Relaxed structures from a DFT study of interstitial He at the I2 stacking fault on (0001) in InN (P63mc)

They can include metastable forms and reference structures, such as a clean host or a free molecule. Learned potentials proposed many of the starting structures, and made any amorphous part.

A guest at one site (HeIn96N96), relaxed in r2SCAN:
193
Lattice="10.6427 -6.1446 0 0 12.2892 0 -1.7738 -1.0241 22.9259" pbc="T T T"
N 5.321 3.072 2.149
N 5.321 -3.073 2.151
N 8.868 -3.072 2.151
N -0.001 0 2.151
N 3.548 0 2.15
N 7.095 0 2.151
N 1.773 3.072 2.15
N 8.868 3.072 2.151
N 0 6.145 2.151
N 3.547 6.145 2.151
N 7.094 6.144 2.151
N 1.773 9.216 2.151
In 8.868 -5.12 2.843
In 3.547 -2.049 2.843
In 7.095 -2.048 2.844
In 1.774 1.024 2.843
In 5.322 1.024 2.842
In 8.868 1.024 2.844
In -0.001 4.097 2.843
In 3.548 4.096 2.842
In 7.094 4.096 2.844
In 1.773 7.168 2.844
In 5.321 7.168 2.844
In -0.001 10.24 2.843
N 8.867 -5.12 5.01
N 3.548 -2.051 5.01
N 7.095 -2.048 5.012
N 1.774 1.024 5.01
N 5.323 1.025 5.01
N 8.869 1.024 5.011
N -0.002 4.097 5.01
N 3.549 4.097 5.009
N 7.095 4.096 5.012
N 1.773 7.169 5.012
N 5.321 7.168 5.011
N -0.001 10.239 5.01
In 5.322 -3.073 5.705
In 8.869 -3.072 5.705
In -0.002 -0.001 5.699
In 3.55 -0.001 5.699
In 7.096 0 5.705
In 1.774 3.075 5.699
In 5.321 3.072 5.705
In 8.868 3.072 5.705
In 0 6.145 5.705
In 3.547 6.145 5.705
In 7.094 6.144 5.705
In 1.774 9.217 5.705
N 5.323 -3.073 7.872
N 8.87 -3.073 7.873
N -0.005 -0.003 7.863
N 3.552 -0.003 7.863
N 7.097 -0.001 7.872
N 1.774 3.078 7.863
N 5.32 3.072 7.873
N 8.867 3.071 7.872
N 0 6.147 7.872
N 3.547 6.146 7.872
N 7.093 6.143 7.872
N 1.774 9.218 7.873
In 1.774 1.024 8.546
In 8.868 -5.123 8.566
In 3.549 -2.048 8.566
In 7.096 -2.049 8.571
In 5.322 1.022 8.566
In 8.869 1.024 8.57
In 0.001 4.098 8.566
In 3.546 4.098 8.566
In 7.094 4.096 8.571
In 1.774 7.17 8.571
In 5.321 7.168 8.57
In -0.002 10.241 8.566
N 8.862 -5.123 10.741
N 3.552 -2.054 10.741
N 7.095 -2.048 10.745
N 1.773 1.024 10.699
N 5.328 1.022 10.741
N 8.869 1.024 10.743
N -0.002 4.103 10.741
N 3.549 4.103 10.741
N 7.095 4.096 10.744
N 1.773 7.168 10.744
N 5.321 7.168 10.743
N -0.005 10.236 10.741
In 1.773 -1.042 11.435
In 5.321 -1.025 11.449
In -0.016 2.057 11.435
In 3.562 2.057 11.435
In 1.773 5.121 11.449
In 8.868 5.12 11.448
In 7.091 -4.095 11.45
In 8.866 -1.022 11.45
In 7.098 2.049 11.45
In 5.324 5.123 11.45
In -0.001 8.189 11.45
In 3.548 8.189 11.45
He 1.774 1.024 12.908
N 7.086 -4.095 13.623
N 1.773 -1.064 13.638
N 5.326 -1.028 13.623
N 8.862 -1.019 13.623
N 7.102 2.05 13.623
N -0.035 2.067 13.638
N 3.581 2.068 13.638
N 1.773 5.127 13.623
N 5.326 5.126 13.623
N 8.862 5.117 13.622
N -0.003 8.184 13.623
N 3.549 8.184 13.623
In 5.316 -3.076 14.326
In 8.851 -3.063 14.331
In -0.017 -0.01 14.338
In 3.563 -0.01 14.338
In 7.094 0.005 14.326
In 1.773 3.09 14.338
In 5.338 3.082 14.331
In 8.873 3.069 14.326
In -0.006 6.141 14.326
In 3.551 6.141 14.326
In 7.094 6.15 14.326
In 1.773 9.197 14.331
N 5.318 -3.073 16.494
N 8.862 -3.07 16.5
N -0.003 -0.002 16.5
N 3.548 -0.002 16.5
N 7.093 0.001 16.494
N 1.773 3.074 16.501
N 5.326 3.075 16.5
N 8.87 3.072 16.494
N -0.002 6.142 16.494
N 3.547 6.142 16.494
N 7.095 6.146 16.494
N 1.773 9.209 16.5
In 7.092 -4.097 17.191
In 1.773 -1.029 17.186
In 5.323 -1.027 17.192
In 8.866 -1.023 17.191
In -0.005 2.05 17.186
In 3.55 2.05 17.186
In 7.097 2.048 17.191
In 1.773 5.123 17.192
In 5.322 5.122 17.191
In 8.865 5.118 17.192
In -0.002 8.19 17.191
In 3.547 8.19 17.191
N 7.093 -4.097 19.358
N 1.773 -1.026 19.354
N 5.321 -1.025 19.358
N 8.868 -1.024 19.358
N -0.002 2.048 19.354
N 3.547 2.048 19.354
N 7.095 2.047 19.358
N 1.773 5.121 19.358
N 5.321 5.121 19.358
N 8.867 5.119 19.358
N -0.002 8.191 19.358
N 3.547 8.191 19.358
In 8.868 -3.073 20.048
In -0.001 0 20.047
In 3.546 -0.001 20.047
In 1.773 3.071 20.047
In 5.32 3.072 20.048
In 1.773 9.216 20.048
In 5.32 -3.073 20.051
In 7.094 0 20.051
In 8.868 3.071 20.051
In -0.001 6.144 20.051
In 3.547 6.144 20.051
In 7.094 6.144 20.051
N 5.32 -3.073 22.218
N 8.868 -3.073 22.216
N -0.001 -0.001 22.215
N 3.547 -0.001 22.215
N 7.094 -0.001 22.218
N 1.773 3.072 22.215
N 5.32 3.072 22.216
N 8.868 3.072 22.218
N -0.001 6.144 22.218
N 3.547 6.144 22.218
N 7.094 6.144 22.218
N 1.773 9.216 22.216
In 7.094 -4.097 22.909
In 1.773 -1.025 22.908
In 5.32 -1.024 22.909
In 8.868 -1.025 22.91
In -0.001 2.048 22.908
In 3.547 2.048 22.908
In 7.094 2.048 22.91
In 1.773 5.119 22.909
In 5.32 5.119 22.91
In 8.869 5.12 22.91
In 0 8.192 22.909
In 3.547 8.192 22.91

A guest at one site (HeIn96N96), relaxed in r2SCAN:
193
Lattice="10.6427 -6.1446 0 0 12.2892 0 -1.7738 -1.0241 22.9259" pbc="T T T"
He 3.548 2.053 1.04
N 5.322 -3.073 2.152
N 8.864 -3.064 2.152
N -0.003 0.004 2.151
N 3.548 -0.023 2.151
N 7.098 0.004 2.151
N 1.749 3.092 2.151
N 5.346 3.092 2.151
N 8.874 3.081 2.152
N -0.005 6.153 2.152
N 3.548 6.154 2.151
N 7.1 6.153 2.152
N 1.773 9.217 2.152
In 8.871 -5.111 2.847
In 7.091 -2.043 2.847
In 1.769 1.027 2.843
In 5.326 1.027 2.843
In 8.867 1.034 2.847
In 3.548 4.108 2.843
In 1.771 7.171 2.847
In 5.324 7.171 2.847
In 0.004 10.247 2.847
In 3.548 -2.054 2.855
In -0.009 4.107 2.855
In 7.104 4.107 2.855
N 8.87 -5.113 5.015
N 3.548 -2.047 5.022
N 7.093 -2.042 5.015
N 1.774 1.03 5.011
N 5.321 1.03 5.011
N 8.868 1.032 5.015
N -0.004 4.105 5.022
N 3.548 4.102 5.011
N 7.1 4.105 5.022
N 1.773 7.173 5.015
N 5.322 7.173 5.015
N 0.002 10.247 5.015
In 5.322 -3.068 5.712
In 8.867 -3.065 5.712
In 0.001 0.007 5.709
In 3.548 0.005 5.705
In 7.095 0.007 5.709
In 1.773 3.079 5.705
In 5.323 3.079 5.705
In 8.871 3.079 5.712
In -0.002 6.152 5.712
In 3.548 6.15 5.709
In 7.097 6.153 5.712
In 1.773 9.221 5.712
N 5.322 -3.067 7.879
N 8.868 -3.066 7.879
N 0 0.006 7.876
N 3.548 0.006 7.874
N 7.095 0.006 7.876
N 1.774 3.078 7.873
N 5.322 3.078 7.873
N 8.87 3.078 7.879
N 0 6.151 7.879
N 3.548 6.15 7.876
N 7.096 6.151 7.879
N 1.774 9.222 7.879
In 8.87 -5.114 8.575
In 3.548 -2.042 8.572
In 7.095 -2.042 8.575
In 1.775 1.03 8.572
In 5.321 1.031 8.571
In 8.869 1.03 8.575
In 0.001 4.102 8.572
In 3.548 4.101 8.571
In 7.095 4.102 8.572
In 1.774 7.174 8.575
In 5.321 7.174 8.575
In 0.001 10.247 8.575
N 8.869 -5.115 10.748
N 3.547 -2.043 10.746
N 7.095 -2.043 10.748
N 1.774 1.029 10.746
N 5.321 1.03 10.745
N 8.869 1.029 10.748
N 0 4.101 10.746
N 3.548 4.101 10.745
N 7.095 4.101 10.746
N 1.774 7.173 10.748
N 5.321 7.174 10.748
N 0 10.246 10.748
In 7.095 -4.091 11.45
In 1.774 -1.019 11.45
In 5.321 -1.019 11.449
In 8.87 -1.02 11.449
In 0.001 2.053 11.45
In 3.548 2.053 11.449
In 7.095 2.053 11.449
In 1.774 5.124 11.449
In 5.321 5.125 11.449
In 8.869 5.125 11.449
In 0 8.197 11.45
In 3.547 8.198 11.449
N 7.095 -4.092 13.623
N 1.774 -1.019 13.623
N 5.32 -1.019 13.622
N 8.869 -1.021 13.623
N 0 2.052 13.623
N 3.547 2.052 13.623
N 7.094 2.053 13.623
N 1.774 5.123 13.622
N 5.321 5.124 13.623
N 8.87 5.125 13.622
N 0 8.197 13.623
N 3.547 8.197 13.623
In 5.321 -3.067 14.321
In 8.87 -3.069 14.323
In 0 0.004 14.324
In 3.547 0.004 14.324
In 7.094 0.004 14.32
In 1.774 3.076 14.324
In 5.32 3.076 14.323
In 8.869 3.077 14.321
In 0.001 6.148 14.321
In 3.547 6.148 14.321
In 7.095 6.148 14.321
In 1.774 9.222 14.323
N 5.32 -3.067 16.488
N 8.87 -3.069 16.492
N 0.001 0.004 16.492
N 3.546 0.005 16.492
N 7.093 0.004 16.488
N 1.773 3.075 16.492
N 5.32 3.076 16.491
N 8.869 3.078 16.488
N 0.001 6.147 16.488
N 3.546 6.147 16.488
N 7.096 6.148 16.488
N 1.773 9.222 16.491
In 7.093 -4.093 17.18
In 1.774 -1.019 17.188
In 5.32 -1.02 17.185
In 8.868 -1.019 17.179
In 0 2.052 17.188
In 3.547 2.052 17.188
In 7.097 2.052 17.18
In 1.774 5.123 17.185
In 5.322 5.126 17.179
In 8.87 5.125 17.185
In -0.001 8.195 17.179
In 3.548 8.195 17.179
N 7.09 -4.092 19.347
N 8.866 -1.015 19.347
N 7.1 2.053 19.347
N 5.324 5.129 19.347
N -0.003 8.193 19.346
N 3.55 8.193 19.346
N 1.774 -1.022 19.358
N 5.32 -1.019 19.352
N -0.002 2.053 19.358
N 3.549 2.054 19.358
N 1.774 5.123 19.352
N 8.87 5.126 19.352
In 5.318 -3.067 20.044
In 8.86 -3.063 20.031
In 7.093 0.007 20.044
In 5.329 3.081 20.031
In 8.872 3.077 20.044
In -0.001 6.146 20.044
In 3.548 6.146 20.044
In 7.097 6.151 20.044
In 1.774 9.212 20.031
In 0 0.004 20.055
In 3.547 0.004 20.055
In 1.773 3.077 20.055
N 5.312 -3.065 22.213
N 8.837 -3.049 22.198
N 0.008 0.009 22.224
N 3.539 0.009 22.224
N 7.089 0.012 22.213
N 1.774 3.068 22.224
N 5.353 3.095 22.198
N 8.878 3.079 22.213
N -0.003 6.14 22.213
N 3.55 6.14 22.213
N 7.101 6.156 22.213
N 1.774 9.185 22.198
In 7.082 -4.087 22.911
In 1.774 -1.074 22.888
In -1.768 -1.016 22.907
In 5.316 -1.016 22.907
In 8.859 -1.01 22.911
In -0.047 2.08 22.888
In 3.595 2.08 22.888
In 7.108 2.057 22.911
In 1.774 5.119 22.907
In 5.331 5.135 22.911
In -0.003 8.185 22.911
In 3.551 8.185 22.911
